Relaxed point defects in CuPt2In2SbZr3 (Cm)

Each is one defect in a periodic cell, named by the atoms that it adds and removes. Nearby atoms may have rearranged, and its site needn't be the most stable one. Unless it was free, the lattice is the bulk crystal's, which may come from another functional.

One Cu vacancy (Cu7In16Pt16Sb8Zr24), relaxed in r2SCAN:
71
Lattice="-2.6974 -8.9577 5.7246 0 17.9154 0 -12.1508 0 -5.7297" pbc="T T T"
Zr -12.752 -2.112 -4.315
Zr -12.752 2.112 -4.315
Zr -12.774 6.72 -4.262
Zr -12.774 11.195 -4.262
In -10.804 0 -3.408
In -10.826 4.461 -3.405
In -10.813 8.958 -3.38
In -10.826 13.454 -3.405
Zr -8.76 2.24 -2.445
Zr -8.765 6.714 -2.444
Zr -8.765 11.202 -2.444
Zr -8.76 15.675 -2.445
Pt -11.474 -2.236 -1.913
Pt -4.049 0 -1.902
Pt -11.474 2.236 -1.913
Pt -4.046 4.475 -1.897
Pt -11.468 6.717 -1.909
Pt -4.047 8.958 -1.9
Pt -11.468 11.199 -1.909
Pt -4.046 13.44 -1.897
In -6.798 0 -1.384
In -6.796 4.479 -1.38
In -6.797 8.958 -1.382
In -6.796 13.437 -1.38
Zr -12.206 -4.473 -0.512
Zr -4.78 -2.238 -0.497
Zr -12.209 0 -0.506
Zr -4.78 2.238 -0.497
Zr -12.206 4.473 -0.512
Zr -4.778 6.716 -0.496
Zr -12.282 8.958 -0.498
Zr -4.778 11.199 -0.496
Cu -7.446 -2.24 -0.005
Cu -7.446 2.24 -0.005
Cu -0.019 4.472 -0.008
Cu -7.444 6.72 -0.004
Cu -0.022 8.958 -0.009
Cu -7.444 11.196 -0.004
Cu -0.019 13.443 -0.008
Sb -10.043 -2.24 0.421
Sb -2.592 0 0.431
Sb -10.043 2.24 0.421
Sb -2.601 4.469 0.436
Sb -10.048 6.725 0.421
Sb -2.621 8.958 0.441
Sb -10.048 11.19 0.421
Sb -2.601 13.446 0.436
Zr -8.048 -4.484 1.474
Zr -8.049 0 1.472
Zr -8.048 4.484 1.474
Zr -8.048 8.958 1.474
Pt -10.777 -4.481 1.857
Pt -3.35 -2.244 1.861
Pt -10.777 0 1.858
Pt -3.35 2.244 1.861
Pt -10.777 4.481 1.857
Pt -3.348 6.725 1.861
Pt -10.773 8.958 1.851
Pt -3.348 11.191 1.861
In -6.081 -2.241 2.342
In -6.081 2.241 2.342
In -6.068 6.73 2.348
In -6.068 11.186 2.348
Zr -4.029 -4.48 3.287
Zr -4.035 0 3.282
Zr -4.029 4.48 3.287
Zr -3.988 8.958 3.385
In -2.063 -2.243 4.329
In -2.063 2.243 4.329
In -2.067 -6.724 4.351
In -2.067 6.724 4.351
